Crystal record: SrVB4 (P6/mmm)

SrVB4 was built from CaNbB4 (P6/mmm; itself a constructed crystal) by replacing Ca by Sr, then replacing Nb by Ti, then replacing Ti by V.

r2SCAN: meta-GGA DFT (VASP), gave the structure
RPA@r2SCAN: random-phase approximation (VASP), at the r2SCAN geometry
MACE-MPA-0: machine-learned potential, relaxed for itself
SOGGA: plane-wave DFT (VASP), relaxed for itself

Computing times, on virtual CPUs of a shared Intel Xeon server
Method | k-points | One run
r2SCAN (VASP) | 14×14×5 | not given
r2SCAN (GPAW) | 14×14×5 | 92 s on 4 CPUs
SOGGA (VASP) | 14×14×5 | not given
TPSS (VASP) | 14×14×5 | not given
RPA@r2SCAN (VASP) | n/a | not given
MACE-MPA-0 | n/a | under 1 s on 1 CPU
PBEsol+DMFT (w2dynamics) | 24×24×8 | not given
One run is the wall time to compute the 6-atom cell from scratch, at fixed geometry with those k-points, plus any analysis of its bands, orbitals and charges, which differs between methods. The RPA's time for a cell covers about twenty starts of its program, on the primitive cell and several k-meshes, which count as one run. DMFT's k-points and times are for primitive cells, which can have fewer atoms, and one run covers its bands and all the iterations of its loop.

The RPA's numerical error is about 5 meV per atom in a crystal with a clear gap and 15 in one without, or at times three times that, so it doesn't resolve smaller differences. SOGGA is a GGA for solids, which keeps the gradient expansion to second order. The density of states is a broadened average over interpolated bands, and can be 20% or more from the value at the Fermi level itself.

Formation energy (eV/atom): r2SCAN gives −0.348, RPA@r2SCAN gives −0.319, MACE-MPA-0 gives −0.300, SOGGA gives −0.377
Volume per atom (Å³): r2SCAN gives 10.37, MACE-MPA-0 gives 10.20, SOGGA gives 10.10
Bulk modulus (GPa): MACE-MPA-0 gives 201
Density of states at E_F (states/eV per atom): r2SCAN gives 0.36, SOGGA gives 0.37

It has no band gap in r2SCAN, and the states at the Fermi level are mainly V d and Sr d. Dynamical mean-field theory (PBEsol+DMFT in w2dynamics; U = 4.9 eV and J = 0.64 eV on V d) describes the paramagnet at 600 K. Such results depend on U and J. The paramagnet is a Fermi liquid. It has a mass enhancement of 1.1 and no large unscreened d moment.

At 0 K, MACE-MPA-0 finds no imaginary vibration in a supercell of 24 atoms.

The crystal is hexagonal, P6/mmm (No. 191), with a = 3.064 Å, c = 7.652 Å. Its sites are B 4h (1/3, 2/3, 0.302); Sr 1a (0, 0, 0); V 1b (0, 0, 1/2).